Relaxed structures: P4/nmm ThOS(001) on F-43m GaP(100)

2 cells of ThOS(001) on 2 of GaP(100), with [1-10] along [001]; the film is strained by −3.1% and −3.1% in the plane and +3.2% along its normal. The learned potential PET-MAD placed the film on the substrate, for up to three pairs of terminations. DFT then relaxed up to 6 Å on each side of the interface, with the rest of the substrate held and the rest of the film rigid, and the same atoms of each slab alone.

The interface (14 Ga, 16 O, 14 P, 16 S and 16 Th atoms), relaxed in r2SCAN+rVV10:
76
Lattice="3.8427 3.8427 0 -3.8427 3.8427 0 0 0 60.48" pbc="T T F"
Ga 1.922 1.923 7.831
P -1.916 3.591 7.962
P 1.925 4.096 7.961
Ga -3.838 3.842 9.408
Ga 0.003 3.841 9.409
P 0.007 1.92 10.793
P -0.002 5.763 10.792
Ga -1.92 1.922 12.14
Ga -1.917 5.763 12.148
P -1.921 3.843 13.501
P 1.921 3.843 13.501
Ga 0 0 14.86
Ga 0 3.843 14.86
P 0 1.921 16.218
P 0 5.764 16.218
Ga -1.921 1.921 17.577
Ga 1.921 1.921 17.577
P -1.921 3.843 18.936
P 1.921 3.843 18.936
Ga 0 0.001 20.308
Ga 0 3.844 20.287
P 0 1.938 21.654
P 0.001 5.749 21.655
Ga -1.921 1.923 23.032
Ga 1.922 1.923 23.032
P -2.179 3.844 24.426
P 2.179 3.844 24.426
Ga 0 3.844 24.858
S 0.001 1.994 26.656
S 0.001 5.692 26.656
Th -1.925 3.843 27.806
Th 1.928 3.843 27.805
O -1.92 1.922 29.203
O -3.841 3.843 29.18
O 0.001 3.843 29.222
O -1.92 5.764 29.203
Th 0.001 1.926 30.601
Th 0.001 5.76 30.601
S -1.92 3.843 31.737
S 1.923 3.843 31.737
S 0.001 1.922 33.644
S 0.001 5.765 33.644
Th -1.92 3.843 34.774
Th 1.922 3.843 34.774
O 0.001 0.001 36.176
O -1.921 1.922 36.173
O 1.922 1.922 36.173
O 0.001 3.844 36.176
Th 0.001 1.922 37.578
Th 0.001 5.765 37.578
S -1.92 3.843 38.706
S 1.923 3.843 38.706
S 0.001 1.922 40.613
S 0.001 5.765 40.613
Th -1.92 3.843 41.743
Th 1.922 3.843 41.743
O 0.001 0.001 43.145
O -1.921 1.922 43.142
O 1.922 1.922 43.142
O 0.001 3.844 43.145
Th 0.001 1.922 44.547
Th 0.001 5.765 44.547
S -1.92 3.843 45.675
S 1.923 3.843 45.675
S 0.001 1.922 47.582
S 0.001 5.765 47.582
Th -1.92 3.844 48.706
Th 1.922 3.844 48.706
O -1.917 1.923 50.096
O -3.839 3.844 50.098
O 0.004 3.844 50.098
O -1.917 5.766 50.096
Th 0 1.921 51.481
Th 0 5.763 51.481
S -1.922 3.844 52.658
S 1.92 3.844 52.658

The strained slab of P4/nmm ThOS(001) alone (16 O, 16 S and 16 Th atoms), relaxed in r2SCAN+rVV10:
48
Lattice="3.8427 3.8427 0 -3.8427 3.8427 0 0 0 40.32" pbc="T T F"
S 0.001 1.919 7.101
S 0.001 5.762 7.101
Th -1.921 3.84 8.304
Th 1.922 3.84 8.303
O -1.92 1.919 9.703
O -3.84 3.841 9.704
O 0.002 3.841 9.704
O -1.919 5.763 9.703
Th 0.001 1.919 11.098
Th 0.002 5.762 11.098
S -1.92 3.841 12.237
S 1.923 3.841 12.237
S 0.001 1.92 14.145
S 0.001 5.763 14.145
Th -1.92 3.841 15.275
Th 1.923 3.841 15.275
O -1.92 1.92 16.673
O -3.842 3.842 16.677
O 0.001 3.842 16.677
O -1.92 5.763 16.673
Th 0.001 1.92 18.078
Th 0.001 5.763 18.078
S -1.92 3.841 19.206
S 1.923 3.841 19.206
S 0.001 1.92 21.114
S 0.001 5.763 21.114
Th -1.92 3.841 22.244
Th 1.923 3.841 22.244
O -1.92 1.92 23.642
O -3.842 3.842 23.645
O 0.001 3.842 23.645
O -1.92 5.763 23.642
Th 0.001 1.92 25.047
Th 0.001 5.763 25.047
S -1.92 3.841 26.175
S 1.923 3.841 26.175
S 0.001 1.92 28.083
S 0.001 5.763 28.083
Th -1.92 3.842 29.206
Th 1.923 3.842 29.206
O -1.917 1.921 30.596
O -3.838 3.842 30.598
O 0.004 3.842 30.598
O -1.917 5.764 30.596
Th 0 1.919 31.981
Th 0 5.761 31.981
S -1.922 3.842 33.158
S 1.921 3.842 33.158

The interface (14 Ga, 16 O, 14 P, 16 S and 16 Th atoms), relaxed in r2SCAN+rVV10:
76
Lattice="3.8427 3.8427 0 -3.8427 3.8427 0 0 0 61.44" pbc="T T F"
P -1.919 3.831 6.917
Ga -3.376 3.841 8.61
Ga -0.467 3.842 8.614
P 0.002 1.92 9.892
P 0 5.765 9.892
Ga 1.923 1.947 11.272
Ga 1.922 5.737 11.271
P -1.922 3.842 12.614
P 1.921 3.842 12.641
Ga 0 0 13.981
Ga 0 3.843 13.981
P 0 1.921 15.339
P 0 5.764 15.339
Ga -1.921 1.921 16.698
Ga 1.921 1.921 16.698
P -1.921 3.843 18.056
P 1.921 3.843 18.056
Ga 0 0 19.415
Ga 0 3.843 19.415
P -0.023 1.921 20.782
P 0.028 5.764 20.77
Ga -1.908 5.765 22.079
Ga 1.908 5.765 22.196
P 1.985 3.78 23.513
P -1.857 3.907 23.513
Ga 0.073 0.405 24.822
Ga 0.073 3.44 24.823
P -0.751 1.922 26.274
S 1.763 3.819 28.414
S -2.079 3.861 28.414
Th -0.151 1.918 29.561
Th -0.154 5.761 29.639
O 1.771 1.918 31.006
O -0.151 3.839 31.002
O 3.692 3.84 31.002
O 1.771 5.761 30.998
Th -2.071 3.839 32.396
Th 1.771 3.84 32.396
S -0.15 1.918 33.538
S -0.15 5.761 33.538
S -2.072 3.84 35.445
S 1.771 3.84 35.445
Th -0.15 1.919 36.575
Th -0.151 5.761 36.575
O 1.771 1.919 37.977
O -0.15 3.84 37.974
O 3.692 3.84 37.974
O 1.771 5.762 37.977
Th -2.072 3.84 39.378
Th 1.771 3.84 39.378
S -0.15 1.918 40.507
S -0.15 5.761 40.507
S -2.072 3.84 42.414
S 1.771 3.84 42.414
Th -0.15 1.919 43.544
Th -0.151 5.761 43.544
O 1.771 1.919 44.946
O -0.15 3.84 44.943
O 3.692 3.84 44.943
O 1.771 5.762 44.946
Th -2.072 3.84 46.347
Th 1.771 3.84 46.347
S -0.15 1.918 47.475
S -0.15 5.761 47.475
S -2.072 3.84 49.383
S 1.771 3.84 49.383
Th -0.15 1.919 50.507
Th -0.151 5.762 50.507
O 1.774 1.919 51.899
O -0.147 3.841 51.897
O 3.696 3.841 51.897
O 1.774 5.762 51.899
Th -2.073 3.839 53.282
Th 1.77 3.839 53.282
S -0.152 1.92 54.459
S -0.153 5.763 54.459
